Relaxed crystal structures

Na2Po (Fm-3m), relaxed in r2SCAN+rVV10:
{"group": "Fm-3m", "cell": {"a": 7.416}, "sites": [["Na", "8c", 0.25, 0.25, 0.25], ["Po", "4a", 0, 0, 0]]}

K2Po (Fm-3m), relaxed in r2SCAN+rVV10:
{"group": "Fm-3m", "cell": {"a": 8.295}, "sites": [["K", "8c", 0.25, 0.25, 0.25], ["Po", "4a", 0, 0, 0]]}

Mg2C (Fm-3m), relaxed in r2SCAN+rVV10:
{"group": "Fm-3m", "cell": {"a": 5.414}, "sites": [["Mg", "8c", 0.25, 0.25, 0.25], ["C", "4a", 0, 0, 0]]}

Ca2C (Fm-3m), relaxed in r2SCAN+rVV10:
{"group": "Fm-3m", "cell": {"a": 6.238}, "sites": [["Ca", "8c", 0.25, 0.25, 0.25], ["C", "4a", 0, 0, 0]]}

Li2Po (Fm-3m), relaxed in r2SCAN+rVV10:
{"group": "Fm-3m", "cell": {"a": 6.676}, "sites": [["Li", "8c", 0.25, 0.25, 0.25], ["Po", "4a", 0, 0, 0]]}

PbI2 (Fm-3m), relaxed in r2SCAN+rVV10:
{"group": "Fm-3m", "cell": {"a": 7.86}, "sites": [["I", "8c", 0.25, 0.25, 0.25], ["Pb", "4a", 0, 0, 0]]}

Cu2S (Fm-3m), relaxed in r2SCAN+rVV10:
{"group": "Fm-3m", "cell": {"a": 5.504}, "sites": [["Cu", "8c", 0.25, 0.25, 0.25], ["S", "4a", 0, 0, 0]]}

Ca2Si (Fm-3m), relaxed in r2SCAN+rVV10:
{"group": "Fm-3m", "cell": {"a": 7.138}, "sites": [["Ca", "8c", 0.25, 0.25, 0.25], ["Si", "4a", 0, 0, 0]]}
